Relaxed surfaces of Sc5Te6 (C2/m)

Miller indices refer to the conventional cell with roughly a = 7.2 Å, b = 12.4 Å, c = 7.2 Å, beta = 109.6°. A slab's termination, or an adsorbate's site, needn't be the most stable one. Unless it was free, the lattice is the bulk crystal's, which may come from another functional.

A (10-1) slab with H added as an adsorbate (1 H, 15 Sc and 18 Te atoms), relaxed in RPBE with the first 22 atoms held:
34
Lattice="8.3771 0 0 0 12.5257 0 0 0 20.9124" pbc="T T F"
Te 8.36 0 5.674
Te 4.219 0 6.018
Te 4.141 4.123 6.143
Te 0.061 4.155 6.14
Te 0.061 8.37 6.14
Te 4.141 8.403 6.143
Sc 6.308 2.11 6.404
Sc 6.308 10.416 6.404
Sc 2.082 2.06 6.456
Sc 2.082 10.465 6.456
Sc 2.113 6.263 6.641
Te 6.267 6.263 8.907
Sc 4.199 0 9.206
Te 2.03 2.002 9.236
Te 6.368 2.002 9.176
Sc 4.199 4.119 9.206
Sc 0.01 4.209 9.206
Sc 0.01 8.317 9.206
Sc 4.199 8.406 9.206
Te 2.03 10.524 9.236
Te 6.368 10.524 9.176
Te 2.131 6.263 9.506
H 6.774 0 11.226
Sc 6.306 6.263 11.772
Sc 6.52 1.732 11.985
Sc 2.13 2.152 12.04
Sc 2.13 10.374 12.04
Sc 6.52 10.794 11.985
Te 4.404 3.999 12.239
Te 4.404 8.527 12.239
Te 8.342 4.104 12.258
Te 8.342 8.422 12.258
Te 4.138 0 12.415
Te 0.33 0 13.274

A (10-1) slab with H added as an adsorbate (1 H, 15 Sc and 18 Te atoms), relaxed in RPBE with the first 22 atoms held:
34
Lattice="8.3771 0 0 0 12.5257 0 0 0 20.9124" pbc="T T F"
Te 8.36 0 5.674
Te 4.219 0 6.018
Te 4.141 4.123 6.143
Te 0.061 4.155 6.14
Te 0.061 8.37 6.14
Te 4.141 8.403 6.143
Sc 6.308 2.11 6.404
Sc 6.308 10.416 6.404
Sc 2.082 2.06 6.456
Sc 2.082 10.465 6.456
Sc 2.113 6.263 6.641
Te 6.267 6.263 8.907
Sc 4.199 0 9.206
Te 2.03 2.002 9.236
Te 6.368 2.002 9.176
Sc 4.199 4.119 9.206
Sc 0.01 4.209 9.206
Sc 0.01 8.317 9.206
Sc 4.199 8.406 9.206
Te 2.03 10.524 9.236
Te 6.368 10.524 9.176
Te 2.131 6.263 9.506
Sc 6.273 6.241 11.77
Sc 2.065 2.1 12.016
Sc 6.311 2.098 11.955
Sc 6.307 10.476 11.964
Te 8.294 8.347 12.246
Te 4.28 8.392 12.218
Te 4.227 4.132 12.258
Te 8.344 4.179 12.269
Sc 2.051 10.42 12.292
Te 4.188 0.028 12.355
Te 8.35 0.06 12.706
H 2.228 10.346 14.096

A (10-1) slab with OH added as an adsorbate (1 H, 1 O, 15 Sc and 18 Te atoms), relaxed in RPBE with the first 22 atoms held:
35
Lattice="8.3771 0 0 0 12.5257 0 0 0 20.9124" pbc="T T F"
Te 8.36 0 5.674
Te 4.219 0 6.018
Te 4.141 4.123 6.143
Te 0.061 4.155 6.14
Te 0.061 8.37 6.14
Te 4.141 8.403 6.143
Sc 6.308 2.11 6.404
Sc 6.308 10.416 6.404
Sc 2.082 2.06 6.456
Sc 2.082 10.465 6.456
Sc 2.113 6.263 6.641
Te 6.267 6.263 8.907
Sc 4.199 0 9.206
Te 2.03 2.002 9.236
Te 6.368 2.002 9.176
Sc 4.199 4.119 9.206
Sc 0.01 4.209 9.206
Sc 0.01 8.317 9.206
Sc 4.199 8.406 9.206
Te 2.03 10.524 9.236
Te 6.368 10.524 9.176
Te 2.131 6.263 9.506
Sc 6.27 6.323 11.77
Sc 6.303 2.03 11.953
Sc 2.056 10.421 12.01
Sc 6.309 10.407 11.951
Te 4.292 4.138 12.201
Te 8.285 4.174 12.22
Te 8.35 8.339 12.28
Te 4.217 8.392 12.271
Te 4.172 12.497 12.317
Sc 2.048 2.136 12.64
Te 8.327 12.444 12.719
O 2.161 2.285 14.482
H 2.246 2.78 15.304

A (10-1) slab (15 Sc and 18 Te atoms), relaxed in RPBE with the first 22 atoms held:
33
Lattice="8.3771 0 0 0 12.5257 0 0 0 20.9124" pbc="T T F"
Te 8.36 0 5.674
Te 4.219 0 6.018
Te 4.141 4.123 6.143
Te 0.061 4.155 6.14
Te 0.061 8.37 6.14
Te 4.141 8.403 6.143
Sc 6.308 2.11 6.404
Sc 6.308 10.416 6.404
Sc 2.082 2.06 6.456
Sc 2.082 10.465 6.456
Sc 2.113 6.263 6.641
Te 6.267 6.263 8.907
Sc 4.199 0 9.206
Te 2.03 2.002 9.236
Te 6.368 2.002 9.176
Sc 4.199 4.119 9.206
Sc 0.01 4.209 9.206
Sc 0.01 8.317 9.206
Sc 4.199 8.406 9.206
Te 2.03 10.524 9.236
Te 6.368 10.524 9.176
Te 2.131 6.263 9.506
Sc 6.284 6.265 11.773
Sc 2.087 2.11 12.008
Sc 6.319 2.058 11.956
Sc 2.089 10.423 12.01
Sc 6.315 10.474 11.957
Te 4.258 4.122 12.27
Te 8.338 4.157 12.276
Te 4.257 8.407 12.269
Te 8.335 8.376 12.274
Te 4.177 0.005 12.4
Te 0.038 0.002 12.755

A (131) slab with H added as an adsorbate (1 H, 15 Sc and 18 Te atoms), relaxed in RPBE with the first 22 atoms held:
34
Lattice="9.35 0 0 3.7469 11.2525 0 0 0 20.907" pbc="T T F"
Te 6.563 0.947 5.7
Te 0.952 2.834 6.106
Te 4.662 4.655 6.123
Te 8.509 6.522 6.144
Te 12.08 8.456 6.14
Te 6.537 10.38 6.061
Sc 7.463 3.771 6.44
Sc 9.306 9.369 6.432
Sc 3.75 11.221 6.41
Sc 3.766 1.881 6.455
Sc 1.914 5.644 6.67
Te 5.597 7.511 8.871
Te 9.233 0.057 9.177
Te 3.843 1.832 9.23
Sc 1.003 2.832 9.231
Te 7.486 3.668 9.206
Sc 4.701 4.709 9.206
Sc 8.411 6.57 9.203
Sc 12.121 8.431 9.201
Te 9.337 9.473 9.201
Sc 6.469 10.309 9.176
Te 1.876 5.63 9.536
H 5.597 9.8 10.878
Sc 5.76 7.98 11.747
Sc 4.419 11.087 11.89
Sc 7.543 3.743 11.984
Sc 9.4 9.472 12.032
Sc 3.851 1.919 12.079
Te 4.823 4.73 12.212
Te 8.353 6.675 12.225
Te 2.923 8.577 12.234
Te 1.016 2.738 12.298
Te 6.619 1.002 12.594
Te 6.901 10.436 13.359

A (131) slab with H added as an adsorbate (1 H, 15 Sc and 18 Te atoms), relaxed in RPBE with the first 22 atoms held:
34
Lattice="9.35 0 0 3.7469 11.2525 0 0 0 20.907" pbc="T T F"
Te 6.563 0.947 5.7
Te 0.952 2.834 6.106
Te 4.662 4.655 6.123
Te 8.509 6.522 6.144
Te 12.08 8.456 6.14
Te 6.537 10.38 6.061
Sc 7.463 3.771 6.44
Sc 9.306 9.369 6.432
Sc 3.75 11.221 6.41
Sc 3.766 1.881 6.455
Sc 1.914 5.644 6.67
Te 5.597 7.511 8.871
Te 9.233 0.057 9.177
Te 3.843 1.832 9.23
Sc 1.003 2.832 9.231
Te 7.486 3.668 9.206
Sc 4.701 4.709 9.206
Sc 8.411 6.57 9.203
Sc 12.121 8.431 9.201
Te 9.337 9.473 9.201
Sc 6.469 10.309 9.176
Te 1.876 5.63 9.536
H 7.852 1.596 11.179
Sc 5.503 7.46 11.736
Sc 8.873 0.219 11.977
Sc 3.668 1.84 12.035
Sc 7.426 3.248 11.992
Sc 9.209 9.28 11.995
Te 8.228 6.545 12.222
Te 6.364 10.28 12.236
Te 4.77 4.583 12.25
Te 12.091 8.551 12.256
Te 0.933 2.769 12.378
Te 6.17 0.737 13.298

A (131) slab with H added as an adsorbate (1 H, 15 Sc and 18 Te atoms), relaxed in RPBE with the first 22 atoms held:
34
Lattice="9.35 0 0 3.7469 11.2525 0 0 0 20.907" pbc="T T F"
Te 6.563 0.947 5.7
Te 0.952 2.834 6.106
Te 4.662 4.655 6.123
Te 8.509 6.522 6.144
Te 12.08 8.456 6.14
Te 6.537 10.38 6.061
Sc 7.463 3.771 6.44
Sc 9.306 9.369 6.432
Sc 3.75 11.221 6.41
Sc 3.766 1.881 6.455
Sc 1.914 5.644 6.67
Te 5.597 7.511 8.871
Te 9.233 0.057 9.177
Te 3.843 1.832 9.23
Sc 1.003 2.832 9.231
Te 7.486 3.668 9.206
Sc 4.701 4.709 9.206
Sc 8.411 6.57 9.203
Sc 12.121 8.431 9.201
Te 9.337 9.473 9.201
Sc 6.469 10.309 9.176
Te 1.876 5.63 9.536
Sc 5.581 7.496 11.739
Sc 9.298 0.036 11.958
Sc 3.742 1.922 12.003
Sc 7.515 3.768 11.979
Te 8.315 6.596 12.217
Sc 9.383 9.4 12.231
Te 0.951 2.778 12.329
Te 4.739 4.697 12.253
Te 2.859 8.495 12.26
Te 6.493 10.326 12.266
Te 6.541 1.026 12.675
H 9.23 9.315 14.037

A (131) slab with OH added as an adsorbate (1 H, 1 O, 15 Sc and 18 Te atoms), relaxed in RPBE with the first 22 atoms held:
35
Lattice="9.35 0 0 3.7469 11.2525 0 0 0 20.907" pbc="T T F"
Te 6.563 0.947 5.7
Te 0.952 2.834 6.106
Te 4.662 4.655 6.123
Te 8.509 6.522 6.144
Te 12.08 8.456 6.14
Te 6.537 10.38 6.061
Sc 7.463 3.771 6.44
Sc 9.306 9.369 6.432
Sc 3.75 11.221 6.41
Sc 3.766 1.881 6.455
Sc 1.914 5.644 6.67
Te 5.597 7.511 8.871
Te 9.233 0.057 9.177
Te 3.843 1.832 9.23
Sc 1.003 2.832 9.231
Te 7.486 3.668 9.206
Sc 4.701 4.709 9.206
Sc 8.411 6.57 9.203
Sc 12.121 8.431 9.201
Te 9.337 9.473 9.201
Sc 6.469 10.309 9.176
Te 1.876 5.63 9.536
Sc 5.596 7.494 11.732
Sc 9.306 0.063 11.952
Sc 3.747 1.939 11.996
Sc 7.526 3.773 11.975
Te 8.333 6.604 12.196
Te 2.876 8.512 12.239
Te 6.51 10.333 12.24
Te 0.962 2.795 12.338
Te 4.75 4.709 12.258
Sc 9.409 9.4 12.587
Te 6.557 1.063 12.688
O 9.345 9.253 14.434
H 9.456 8.751 15.25

A (131) slab (15 Sc and 18 Te atoms), relaxed in RPBE with the first 22 atoms held:
33
Lattice="9.35 0 0 3.7469 11.2525 0 0 0 20.907" pbc="T T F"
Te 6.563 0.947 5.7
Te 0.952 2.834 6.106
Te 4.662 4.655 6.123
Te 8.509 6.522 6.144
Te 12.08 8.456 6.14
Te 6.537 10.38 6.061
Sc 7.463 3.771 6.44
Sc 9.306 9.369 6.432
Sc 3.75 11.221 6.41
Sc 3.766 1.881 6.455
Sc 1.914 5.644 6.67
Te 5.597 7.511 8.871
Te 9.233 0.057 9.177
Te 3.843 1.832 9.23
Sc 1.003 2.832 9.231
Te 7.486 3.668 9.206
Sc 4.701 4.709 9.206
Sc 8.411 6.57 9.203
Sc 12.121 8.431 9.201
Te 9.337 9.473 9.201
Sc 6.469 10.309 9.176
Te 1.876 5.63 9.536
Sc 5.554 7.495 11.736
Sc 9.307 0.005 11.951
Sc 3.724 1.916 11.996
Sc 7.52 3.77 11.974
Sc 9.358 9.375 11.961
Te 0.934 2.758 12.346
Te 4.743 4.682 12.264
Te 8.314 6.622 12.258
Te 12.156 8.483 12.282
Te 6.518 10.304 12.298
Te 6.513 0.944 12.714

A (110) slab (10 Sc and 12 Te atoms), relaxed in r2SCAN+rVV10:
22
Lattice="7.1206 0 0 -1.1967 7.0264 0 0 0 25.7538" pbc="T T F"
Te 4.914 0.937 7.381
Te 2.323 4.032 8.3
Sc 0.033 2.318 8.406
Sc 4.515 5.807 9.086
Te 1.252 0.044 9.329
Sc 3.548 1.823 9.844
Te 5.814 3.537 10.549
Sc 1.23 4.964 10.922
Te 3.517 6.644 11.509
Sc 0.036 1.218 11.805
Te 2.427 2.807 12.398
Te -0.085 6.035 13.356
Sc 3.503 0.598 13.949
Te 5.946 2.198 14.245
Sc 1.113 3.878 14.832
Te 3.649 5.305 15.204
Sc 5.915 7.019 15.91
Te 2.287 1.772 16.424
Sc 4.948 3.035 16.668
Sc 2.309 6.524 17.348
Te 0.02 4.81 17.454
Te 5.746 0.879 18.373

A (13-1) slab (20 Sc and 24 Te atoms), relaxed in r2SCAN+rVV10:
44
Lattice="8.2291 0 0 2.0391 10.6953 0 0 0 28.4001" pbc="T T F"
Te 4.115 7.034 7.385
Te 2.079 10.628 7.455
Te 6.205 10.676 7.487
Sc 6.257 0.844 9.191
Sc 2.054 0.87 9.194
Sc 5.85 8.403 9.214
Sc 2.446 8.431 9.309
Sc 4.119 5.227 9.477
Te 4.151 2.529 10.556
Te 8.244 2.44 10.695
Te 1.858 5.978 10.821
Te 6.394 5.969 10.804
Te 8.255 9.332 10.83
Te 4.286 9.635 11.189
Sc 4.133 7.039 12.407
Sc 8.195 0.061 12.512
Sc 2.097 3.561 12.475
Sc 6.192 3.602 12.506
Sc 8.201 7.122 12.723
Te 6.085 1.22 14.128
Te 2.072 1.193 14.192
Te 4.094 4.737 14.209
Te 2.118 8.309 14.188
Te 6.087 8.318 14.213
Te 8.31 4.711 14.272
Sc 8.233 9.504 15.677
Sc 8.203 2.329 15.895
Sc 4.069 2.37 15.925
Sc 6.2 5.87 15.888
Sc 4.072 9.587 15.993
Te 3.919 6.991 17.211
Te 8.179 7.294 17.571
Te 6.347 10.648 17.579
Te 10.04 10.657 17.596
Te 6.151 3.491 17.705
Te 2.015 3.401 17.844
Sc 2.047 0.704 18.924
Sc 5.758 8.195 19.091
Sc 4.112 5.061 19.207
Sc 8.138 5.087 19.209
Sc 2.355 8.223 19.186
Te 2 5.95 20.913
Te 6.126 5.998 20.945
Te 4.09 9.592 21.015

A (010) slab (20 Sc and 24 Te atoms), relaxed in r2SCAN+rVV10:
44
Lattice="8.2291 0 0 -0.0242 11.6571 0 0 0 27.2211" pbc="T T F"
Te 8.215 2.754 7.297
Te -0.01 8.903 7.297
Sc 0 0 7.962
Te 2.062 5.835 9.385
Te 6.143 5.822 9.385
Te 5.943 0.004 9.483
Te 2.262 11.653 9.483
Sc 1.731 2.925 9.55
Sc 6.495 2.922 9.612
Sc 1.71 8.735 9.612
Sc 6.474 8.732 9.55
Sc 0 0 11.396
Te 4.111 2.916 11.388
Te 4.094 8.742 11.388
Sc -0.012 5.829 11.452
Sc 4.102 5.829 11.492
Sc 4.115 0 11.749
Te 0.082 2.919 11.789
Te 8.123 8.739 11.789
Te 1.977 0.04 13.611
Sc 6.076 2.937 13.611
Te 2.064 5.78 13.611
Te 6.141 5.877 13.611
Sc 2.129 8.72 13.611
Te 6.228 11.617 13.611
Te 0.082 2.919 15.432
Te 8.123 8.739 15.432
Sc 4.115 0 15.473
Sc 4.102 5.829 15.729
Sc 0 0 15.825
Te 4.111 2.916 15.833
Sc -0.012 5.829 15.769
Te 4.094 8.742 15.833
Sc 6.495 2.922 17.609
Sc 1.71 8.735 17.609
Te 5.943 0.004 17.738
Sc 1.731 2.925 17.671
Sc 6.474 8.732 17.671
Te 2.262 11.653 17.738
Te 2.062 5.835 17.836
Te 6.143 5.822 17.836
Sc 0 0 19.259
Te 8.215 2.754 19.924
Te -0.01 8.903 19.924

A (041) slab (20 Sc and 24 Te atoms), relaxed in r2SCAN+rVV10:
44
Lattice="7.1415 0 0 -1.202 14.7777 0 0 0 26.6665" pbc="T T F"
Te 2.048 0.196 7.441
Te 3.513 7.171 8.296
Sc 6.97 1.422 8.693
Te 4.746 3.198 8.761
Sc -0.207 12.931 9.07
Te 4.39 13.875 9.431
Sc 1.332 8.395 9.527
Te 6.205 10.159 9.457
Sc 2.585 4.877 9.75
Sc 3.41 0.877 10.001
Te -0.067 6.1 10.116
Sc 4.822 7.839 10.848
Te 1.221 2.473 10.927
Te 1.231 13.25 11.381
Sc 5.879 3.825 11.476
Te 2.534 9.476 11.758
Sc 5.862 14.76 11.901
Te 3.623 5.462 12.235
Sc -0.073 10.846 12.222
Te 4.66 1.514 12.669
Sc 1.183 6.974 12.707
Te 4.729 12.38 13.171
Te 5.966 8.502 13.496
Te 0.095 4.591 13.998
Sc 2.371 13.908 13.959
Te 1.133 0.643 14.431
Sc 3.626 10.036 14.444
Sc 4.832 6.122 14.765
Te 1.019 11.406 14.909
Sc 6.018 2.28 15.19
Te 2.322 7.632 15.286
Te 3.534 3.632 15.74
Sc 5.873 13.044 15.818
Te 4.823 0.005 16.551
Sc 1.346 5.228 16.666
Sc 2.17 1.228 16.916
Sc 2.221 12.488 17.139
Te 6.304 7.007 17.235
Te 4.49 10.724 17.209
Sc 3.76 7.952 17.596
Te 0.009 2.907 17.906
Sc 4.926 4.682 17.974
Te 0.04 13.712 18.371
Te 2.707 5.909 19.226
